Relaxed structures from a DFT study of Ti(OMe)4 adsorbed on bare α-Al2O3(0001)

They can include metastable forms and reference structures, such as a clean host or a free molecule. Learned potentials proposed many of the starting structures, and made any amorphous part.

A slab (Al56C4H12O88Ti), relaxed in r2SCAN+rVV10 with the first 35 atoms held:
161
Lattice="12.5758 0 0 -6.2879 10.891 0 0 0 31" pbc="T T F"
Al 0.001 0 5
Al 8.085 1.556 5
Al 3.594 3.112 5
Al -0.897 4.668 5
Al 7.187 6.224 5
Al 2.696 7.78 5
Al -1.796 9.335 5
O 11.002 0.59 5.137
O 1.299 1.069 5.137
O 3.871 1.453 5.137
O 6.511 2.146 5.137
O 9.383 2.625 5.137
O -0.621 3.009 5.137
O 2.019 3.702 5.137
O 4.892 4.181 5.137
O 7.464 4.565 5.137
O -2.472 5.258 5.137
O 0.401 5.737 5.137
O 2.972 6.121 5.137
O 5.612 6.814 5.137
O -4.091 7.293 5.137
O -1.519 7.677 5.137
O 1.121 8.369 5.137
O 3.994 8.848 5.137
O 6.565 9.233 5.137
O -3.37 9.925 5.137
O -0.498 10.404 5.137
O 2.074 10.789 5.137
Al 5.391 1.038 6.002
Al 0.899 2.594 6.002
Al 8.984 4.149 6.002
Al 4.492 5.705 6.002
Al 0.001 7.261 6.002
Al -4.49 8.817 6.002
Al 3.594 10.373 6.002
Al 2.696 0.519 6.281
Al 10.78 2.076 6.283
Al 6.29 3.631 6.283
Al 1.796 5.186 6.284
Al -2.695 6.741 6.284
Al 5.392 8.298 6.284
Al 0.899 9.855 6.284
O 4.282 0.062 7.278
O 6.793 0.555 7.285
O 9.589 0.932 7.284
O -0.218 1.619 7.277
O 2.299 2.12 7.275
O 5.104 2.492 7.278
O 7.873 3.176 7.274
O 10.382 3.674 7.275
O 0.614 4.05 7.285
O 3.376 4.736 7.278
O 5.895 5.234 7.283
O 8.696 5.599 7.275
O -1.109 6.282 7.285
O 1.405 6.785 7.291
O 4.202 7.159 7.29
O 6.967 7.843 7.285
O -3.087 8.338 7.281
O -0.28 8.713 7.282
O 2.479 9.395 7.289
O 4.992 9.891 7.279
O -4.779 10.265 7.277
Al 8.083 1.563 8.18
Al 3.592 3.118 8.157
Al -0.903 4.662 8.183
Al 7.195 6.222 8.18
Al 2.696 7.78 8.19
Al -1.789 9.333 8.163
Al 6.283 10.888 8.158
Al 5.405 1.039 8.6
Al 0.889 2.607 8.598
Al 8.985 4.149 8.574
Al 4.496 5.713 8.578
Al 0.006 7.252 8.583
Al -4.495 8.804 8.6
Al 3.584 10.373 8.582
O 1.119 0.966 9.44
O 3.866 1.656 9.444
O 6.709 2.039 9.445
O -0.627 3.232 9.449
O 8.295 7.176 9.449
O 8.366 0.098 9.495
O 11.168 0.471 9.465
O 9.2 2.54 9.484
O 2.206 3.567 9.492
O 4.706 4.097 9.461
O 7.483 4.767 9.482
O -2.307 5.14 9.485
O 0.225 5.639 9.499
O 2.995 6.319 9.503
O 5.782 6.707 9.496
O -1.498 7.88 9.468
O 1.284 8.251 9.502
O 3.81 8.766 9.499
O 6.588 9.461 9.492
O -3.187 9.827 9.452
O -0.71 10.314 9.504
Al 2.688 0.523 10.312
Al 10.787 2.081 10.462
Al 6.294 3.622 10.452
Al 1.796 5.151 10.507
Al -2.701 6.742 10.462
Al 5.417 8.314 10.502
Al 0.874 9.871 10.506
Al 0.006 0.022 10.735
Al 3.609 3.096 10.731
Al -1.816 9.33 10.744
Al 8.057 1.549 10.768
Al -0.874 4.641 10.774
Al 7.197 6.251 10.77
Al 2.695 7.78 10.775
O -0.385 1.553 11.537
O 5.136 2.664 11.517
O -2.948 8.223 11.538
O 6.915 0.46 11.632
O 9.597 1.142 11.617
O 7.678 3.078 11.629
O -2.013 3.553 11.633
O 0.641 4.189 11.635
O 3.209 4.603 11.637
O 6.072 5.118 11.617
O 8.709 5.813 11.632
O -1.294 6.18 11.62
O 1.58 6.657 11.638
O 4.224 7.376 11.636
O 6.824 7.787 11.627
O -0.307 8.924 11.642
O 2.285 9.307 11.638
O 5.192 9.808 11.638
O -4.722 10.535 11.648
O 2.51 1.942 11.665
Al 8.984 4.147 11.676
Al 4.492 5.707 11.674
Al 0 7.259 11.695
Al 3.596 10.373 11.699
O -2.261 10.863 11.708
Al 5.383 1.069 12.085
Al 0.891 2.555 12.086
Al -4.464 8.825 12.06
Ti 2.728 0.514 13.343
O 4.613 1.233 13.712
O 1.208 1.809 13.699
O -4.011 9.448 13.685
H 5.247 3.193 13.847
H -3.456 7.573 14.327
H -0.662 2.209 14.459
C 4.847 2.411 14.495
H -0.148 0.516 14.59
C 0.187 1.554 14.663
C -3.411 8.611 14.666
H -2.36 8.873 14.807
H 3.91 2.75 14.938
O 2.73 0.52 15.182
H 5.561 2.183 15.288
H -3.945 8.716 15.611
H 0.581 1.737 15.662
H 4.594 0.043 15.948
C 3.586 0.332 16.268
H 3.665 1.257 16.85
H -3.096 10.442 16.926

A slab (Al56C4H12O88Ti), relaxed in r2SCAN+rVV10 with the first 35 atoms held:
161
Lattice="12.5758 0 0 -6.2879 10.891 0 0 0 31" pbc="T T F"
Al 0.001 0 5
Al 8.085 1.556 5
Al 3.594 3.112 5
Al -0.897 4.668 5
Al 7.187 6.224 5
Al 2.696 7.78 5
Al -1.796 9.335 5
O 11.002 0.59 5.137
O 1.299 1.069 5.137
O 3.871 1.453 5.137
O 6.511 2.146 5.137
O 9.383 2.625 5.137
O -0.621 3.009 5.137
O 2.019 3.702 5.137
O 4.892 4.181 5.137
O 7.464 4.565 5.137
O -2.472 5.258 5.137
O 0.401 5.737 5.137
O 2.972 6.121 5.137
O 5.612 6.814 5.137
O -4.091 7.293 5.137
O -1.519 7.677 5.137
O 1.121 8.369 5.137
O 3.994 8.848 5.137
O 6.565 9.233 5.137
O -3.37 9.925 5.137
O -0.498 10.404 5.137
O 2.074 10.789 5.137
Al 5.391 1.038 6.002
Al 0.899 2.594 6.002
Al 8.984 4.149 6.002
Al 4.492 5.705 6.002
Al 0.001 7.261 6.002
Al -4.49 8.817 6.002
Al 3.594 10.373 6.002
Al 2.697 0.519 6.283
Al 10.779 2.074 6.284
Al 6.288 3.63 6.284
Al 1.798 5.186 6.284
Al -2.694 6.744 6.284
Al 5.391 8.298 6.281
Al 0.898 9.855 6.283
O 4.28 0.064 7.274
O 6.789 0.562 7.275
O 9.597 0.938 7.285
O -0.217 1.624 7.278
O 2.302 2.122 7.283
O 5.103 2.487 7.275
O 7.874 3.171 7.286
O 10.388 3.673 7.291
O 0.609 4.048 7.29
O 3.374 4.731 7.285
O 5.895 5.226 7.281
O 8.702 5.601 7.282
O -1.114 6.283 7.29
O 1.399 6.779 7.279
O 4.204 7.153 7.277
O 6.976 7.841 7.278
O -3.088 8.334 7.285
O -0.292 8.711 7.284
O 2.476 9.398 7.277
O 4.993 9.899 7.275
O -4.777 10.271 7.278
Al -0.001 0.006 8.157
Al 8.08 1.551 8.183
Al 3.602 3.111 8.18
Al -0.897 4.668 8.19
Al 7.194 6.221 8.163
Al 2.69 7.776 8.158
Al -1.798 9.342 8.18
Al 5.392 1.037 8.574
Al 0.903 2.602 8.578
Al 8.989 4.14 8.583
Al 4.487 5.692 8.6
Al -0.009 7.261 8.582
Al -4.476 8.818 8.6
Al 3.583 10.386 8.598
O 8.355 0.12 9.449
O 4.702 4.064 9.45
O 3.814 8.745 9.44
O 6.56 9.435 9.445
O -3.172 9.818 9.445
O 11.188 0.455 9.492
O 1.113 0.985 9.461
O 3.89 1.655 9.482
O 6.676 2.029 9.485
O 9.208 2.527 9.499
O -0.599 3.208 9.503
O 2.188 3.595 9.496
O 7.485 4.769 9.468
O -2.31 5.139 9.502
O 0.216 5.654 9.499
O 2.995 6.349 9.492
O 5.795 6.715 9.452
O 8.273 7.202 9.504
O -1.515 7.877 9.495
O 1.286 8.251 9.464
O -0.681 10.319 9.484
Al 5.383 8.302 10.312
Al 2.701 0.51 10.452
Al 10.779 2.039 10.507
Al 6.281 3.63 10.462
Al 1.824 5.202 10.501
Al -2.72 6.759 10.506
Al 0.905 9.86 10.462
Al 7.166 6.218 10.744
Al 2.7 7.801 10.734
Al -6.272 10.875 10.732
Al 8.108 1.529 10.774
Al 3.604 3.139 10.77
Al -0.899 4.668 10.775
Al -1.824 9.328 10.768
O 6.035 5.111 11.538
O 2.31 9.332 11.537
O -4.745 10.444 11.517
O 6.97 0.441 11.633
O 9.623 1.077 11.635
O -0.385 1.491 11.637
O 2.479 2.006 11.617
O 5.115 2.701 11.632
O 7.688 3.068 11.62
O -2.014 3.545 11.638
O 0.631 4.264 11.636
O 3.23 4.675 11.627
O 8.676 5.812 11.642
O -1.308 6.195 11.638
O 1.599 6.696 11.638
O 4.261 7.423 11.647
O -2.967 8.239 11.633
O -0.284 8.921 11.617
O -2.204 10.857 11.629
Al 5.39 1.036 11.677
Al 0.899 2.595 11.674
Al 8.983 4.147 11.695
Al 0.003 7.261 11.699
O 6.722 7.751 11.708
O 5.204 9.722 11.665
Al 4.518 5.713 12.059
Al -4.498 8.849 12.085
Al 3.585 10.333 12.087
Ti 5.422 8.292 13.343
O 4.966 6.337 13.685
O 7.307 9.013 13.712
O 3.9 9.583 13.698
H 1.648 0.083 13.847
H 5.501 4.459 14.337
H 2.013 9.945 14.435
C -5.036 10.191 14.496
H 2.574 8.271 14.605
C 5.553 5.498 14.674
C 2.879 9.318 14.659
H 6.604 5.753 14.823
H -5.972 10.526 14.943
O 5.425 8.298 15.182
H -4.318 9.964 15.286
H 5.011 5.61 15.614
H 3.259 9.532 15.658
H 7.29 7.821 15.945
C 6.282 8.108 16.267
H 5.89 7.326 16.924
H 6.36 9.032 16.851

A slab (Al56C4H12O88Ti), relaxed in r2SCAN+rVV10 with the first 35 atoms held:
161
Lattice="12.5758 0 0 -6.2879 10.891 0 0 0 31" pbc="T T F"
Al 0.001 0 5
Al 8.085 1.556 5
Al 3.594 3.112 5
Al -0.897 4.668 5
Al 7.187 6.224 5
Al 2.696 7.78 5
Al -1.796 9.335 5
O 11.002 0.59 5.137
O 1.299 1.069 5.137
O 3.871 1.453 5.137
O 6.511 2.146 5.137
O 9.383 2.625 5.137
O -0.621 3.009 5.137
O 2.019 3.702 5.137
O 4.892 4.181 5.137
O 7.464 4.565 5.137
O -2.472 5.258 5.137
O 0.401 5.737 5.137
O 2.972 6.121 5.137
O 5.612 6.814 5.137
O -4.091 7.293 5.137
O -1.519 7.677 5.137
O 1.121 8.369 5.137
O 3.994 8.848 5.137
O 6.565 9.233 5.137
O -3.37 9.925 5.137
O -0.498 10.404 5.137
O 2.074 10.789 5.137
Al 5.391 1.038 6.002
Al 0.899 2.594 6.002
Al 8.984 4.149 6.002
Al 4.492 5.705 6.002
Al 0.001 7.261 6.002
Al -4.49 8.817 6.002
Al 3.594 10.373 6.002
Al 2.696 0.519 6.281
Al 10.779 2.076 6.283
Al 6.29 3.631 6.284
Al 1.796 5.186 6.284
Al -2.695 6.741 6.283
Al 5.392 8.297 6.284
Al 0.899 9.855 6.283
O 4.281 0.064 7.277
O 6.793 0.556 7.285
O 9.589 0.932 7.283
O -0.217 1.618 7.278
O 2.299 2.121 7.278
O 5.104 2.493 7.281
O 7.872 3.176 7.275
O 10.382 3.674 7.274
O 0.616 4.049 7.285
O 3.376 4.736 7.281
O 5.894 5.234 7.285
O 8.696 5.598 7.275
O -1.109 6.282 7.284
O 1.406 6.785 7.29
O 4.202 7.16 7.291
O 6.967 7.843 7.285
O -3.088 8.336 7.277
O -0.281 8.712 7.279
O 2.479 9.395 7.29
O 4.992 9.891 7.278
O -4.78 10.265 7.275
Al 8.083 1.564 8.18
Al 3.593 3.119 8.163
Al -0.902 4.663 8.18
Al 7.195 6.222 8.182
Al 2.695 7.78 8.19
Al -1.79 9.333 8.158
Al 6.285 10.887 8.157
Al 5.404 1.04 8.6
Al 0.891 2.605 8.6
Al 8.983 4.151 8.574
Al 4.497 5.715 8.582
Al 0.006 7.253 8.582
Al -4.497 8.802 8.599
Al 3.585 10.372 8.578
O 1.126 0.964 9.445
O 6.707 2.04 9.449
O -0.627 3.235 9.445
O 8.295 7.176 9.449
O -3.191 9.822 9.441
O 8.37 0.098 9.497
O 11.168 0.471 9.461
O 3.864 1.661 9.452
O 9.199 2.541 9.482
O 2.204 3.563 9.504
O 4.705 4.098 9.468
O 7.483 4.767 9.485
O -2.307 5.142 9.484
O 0.225 5.641 9.495
O 2.993 6.321 9.502
O 5.785 6.71 9.499
O -1.499 7.88 9.464
O 1.285 8.252 9.499
O 3.811 8.769 9.503
O 6.589 9.462 9.492
O -0.706 10.311 9.492
Al 2.696 0.511 10.313
Al 10.785 2.084 10.452
Al 6.293 3.625 10.461
Al 1.796 5.156 10.506
Al -2.702 6.745 10.461
Al 5.422 8.315 10.507
Al 0.872 9.87 10.502
Al 0.007 0.022 10.732
Al 3.609 3.097 10.743
Al -1.817 9.329 10.735
Al 8.056 1.551 10.77
Al -0.877 4.647 10.768
Al 7.199 6.257 10.774
Al 2.696 7.779 10.775
O -0.382 1.56 11.518
O 5.134 2.671 11.537
O -2.947 8.226 11.537
O 6.913 0.461 11.627
O 9.6 1.144 11.617
O 7.68 3.08 11.632
O -2.011 3.554 11.629
O 0.637 4.202 11.632
O 3.206 4.607 11.642
O 6.076 5.124 11.62
O 8.711 5.815 11.633
O -1.295 6.184 11.617
O 1.579 6.66 11.638
O 4.226 7.375 11.638
O 6.833 7.795 11.635
O -0.309 8.927 11.638
O 2.281 9.306 11.636
O 5.19 9.812 11.637
O -2.27 10.869 11.649
O 2.504 1.946 11.707
Al 8.985 4.15 11.676
Al 4.494 5.706 11.694
Al -0.001 7.263 11.7
Al 3.592 10.372 11.675
O -4.732 10.537 11.665
Al 5.37 1.057 12.06
Al 0.876 2.571 12.085
Al -4.452 8.829 12.086
Ti 2.684 0.549 13.343
O 4.601 1.146 13.684
O 1.12 1.824 13.712
O -3.962 9.476 13.698
H 11.682 1.395 13.851
H 5.921 2.602 14.299
H -3.332 7.66 14.433
C -0.016 1.439 14.498
H -2.172 8.988 14.625
C 5.014 2.105 14.652
C -3.231 8.722 14.664
H 4.244 2.866 14.792
H 0.159 0.459 14.942
O 2.677 0.545 15.181
H -0.174 2.173 15.29
H 5.21 1.603 15.601
H -3.619 8.938 15.659
H 2.16 2.395 15.954
C 2.417 1.378 16.27
H 1.58 0.981 16.857
H 3.294 1.428 16.924

A slab (Al56C4H12O88Ti), relaxed in r2SCAN+rVV10 with the first 35 atoms held:
161
Lattice="12.5758 0 0 -6.2879 10.891 0 0 0 31" pbc="T T F"
Al 0.001 0 5
Al 8.085 1.556 5
Al 3.594 3.112 5
Al -0.897 4.668 5
Al 7.187 6.224 5
Al 2.696 7.78 5
Al -1.796 9.335 5
O 11.002 0.59 5.137
O 1.299 1.069 5.137
O 3.871 1.453 5.137
O 6.511 2.146 5.137
O 9.383 2.625 5.137
O -0.621 3.009 5.137
O 2.019 3.702 5.137
O 4.892 4.181 5.137
O 7.464 4.565 5.137
O -2.472 5.258 5.137
O 0.401 5.737 5.137
O 2.972 6.121 5.137
O 5.612 6.814 5.137
O -4.091 7.293 5.137
O -1.519 7.677 5.137
O 1.121 8.369 5.137
O 3.994 8.848 5.137
O 6.565 9.233 5.137
O -3.37 9.925 5.137
O -0.498 10.404 5.137
O 2.074 10.789 5.137
Al 5.391 1.038 6.002
Al 0.899 2.594 6.002
Al 8.984 4.149 6.002
Al 4.492 5.705 6.002
Al 0.001 7.261 6.002
Al -4.49 8.817 6.002
Al 3.594 10.373 6.002
Al 2.697 0.519 6.283
Al 10.779 2.074 6.284
Al 6.288 3.63 6.283
Al 1.798 5.186 6.284
Al -2.694 6.744 6.284
Al 5.39 8.298 6.281
Al 0.898 9.855 6.284
O 4.28 0.064 7.275
O 6.789 0.562 7.275
O 9.598 0.938 7.285
O -0.217 1.624 7.279
O 2.302 2.122 7.284
O 5.103 2.487 7.274
O 7.874 3.17 7.284
O 10.388 3.673 7.29
O 0.609 4.048 7.289
O 3.373 4.732 7.285
O 5.895 5.226 7.278
O 8.702 5.601 7.278
O -1.114 6.283 7.291
O 1.399 6.779 7.281
O 4.201 7.154 7.278
O 6.976 7.842 7.275
O -3.087 8.335 7.285
O -0.292 8.711 7.285
O 2.478 9.397 7.28
O 4.993 9.899 7.277
O -4.776 10.272 7.277
Al 0.001 0.007 8.158
Al 8.08 1.55 8.18
Al 3.601 3.111 8.18
Al -0.897 4.667 8.19
Al 7.193 6.223 8.157
Al 2.69 7.775 8.162
Al -1.798 9.343 8.182
Al 5.389 1.037 8.574
Al 0.904 2.602 8.582
Al 8.989 4.142 8.578
Al 4.487 5.692 8.6
Al -0.01 7.261 8.582
Al -4.474 8.819 8.599
Al 3.585 10.383 8.6
O 8.356 0.121 9.449
O 4.701 4.063 9.445
O 5.79 6.716 9.445
O 6.565 9.44 9.441
O -3.174 9.819 9.449
O 11.188 0.456 9.492
O 1.113 0.985 9.464
O 3.889 1.655 9.484
O 6.675 2.029 9.482
O 9.206 2.532 9.497
O -0.6 3.21 9.499
O 2.19 3.598 9.495
O 7.484 4.768 9.462
O -2.312 5.139 9.503
O 0.217 5.655 9.502
O 3 6.35 9.503
O 8.275 7.199 9.492
O -1.516 7.877 9.499
O 1.286 8.249 9.467
O 3.818 8.739 9.452
O -0.682 10.32 9.485
Al 5.397 8.303 10.313
Al 2.698 0.511 10.461
Al 10.78 2.043 10.502
Al 6.279 3.631 10.453
Al 1.824 5.201 10.506
Al -2.724 6.761 10.507
Al 0.902 9.861 10.461
Al 7.165 6.219 10.732
Al 2.701 7.801 10.743
Al -6.271 10.876 10.735
Al 8.104 1.534 10.77
Al 3.602 3.14 10.768
Al -0.897 4.668 10.775
Al -1.83 9.329 10.773
O 6.029 5.113 11.518
O 2.308 9.334 11.535
O -4.749 10.45 11.536
O 6.969 0.444 11.632
O 9.621 1.088 11.628
O -0.388 1.492 11.638
O 2.48 2.01 11.617
O 5.116 2.705 11.629
O 7.685 3.074 11.617
O -2.011 3.546 11.636
O 0.631 4.26 11.638
O 3.23 4.674 11.632
O 8.671 5.812 11.637
O -1.312 6.196 11.638
O 1.595 6.696 11.642
O -2.979 8.243 11.634
O -0.287 8.923 11.619
O -2.203 10.859 11.633
Al 5.389 1.039 11.676
Al 0.899 2.591 11.7
Al 8.985 4.148 11.675
Al -0.001 7.263 11.694
O 4.252 7.419 11.705
O 6.716 7.748 11.665
O 5.199 9.715 11.651
Al 4.523 5.697 12.085
Al -4.519 8.844 12.085
Al 3.588 10.344 12.061
Ti 5.372 8.273 13.344
O 5.047 6.283 13.713
O 7.253 8.947 13.697
O 3.89 9.626 13.683
H 6.424 4.752 13.852
H 1.952 9.995 14.273
H -4.065 10.404 14.424
C 5.946 5.489 14.5
C 2.845 9.484 14.64
H -5.795 10.746 14.614
C -5.036 9.962 14.657
H 2.596 8.431 14.783
H 6.707 6.13 14.945
O 5.385 8.272 15.181
H 5.388 4.985 15.29
H 3.16 9.918 15.59
H -5.028 9.522 15.654
H 4.053 6.901 15.974
C 4.803 7.64 16.279
H 5.571 7.125 16.868
H 4.321 8.379 16.927

The free adsorbate (C4H12O4Ti), relaxed in r2SCAN+rVV10:
21
C4H12O4Ti
Ti 0.009 0 0.002
C -2.751 0.979 -0.805
O -1.484 0.99 -0.208
H -3.527 0.893 -0.039
H -2.91 1.911 -1.355
H -2.852 0.141 -1.503
C -0.112 -2.904 -0.871
O -0.157 -1.508 -0.972
H 0.778 -3.29 -1.378
H -0.996 -3.339 -1.348
H -0.087 -3.225 0.175
C 1.77 2.184 -1.156
O 1.426 0.972 -0.546
H 2.574 2.667 -0.593
H 0.913 2.866 -1.194
H 2.122 2.007 -2.177
C 1.09 -0.26 2.832
O 0.247 -0.453 1.731
H 0.593 0.361 3.583
H 2.024 0.228 2.535
H 1.331 -1.225 3.288
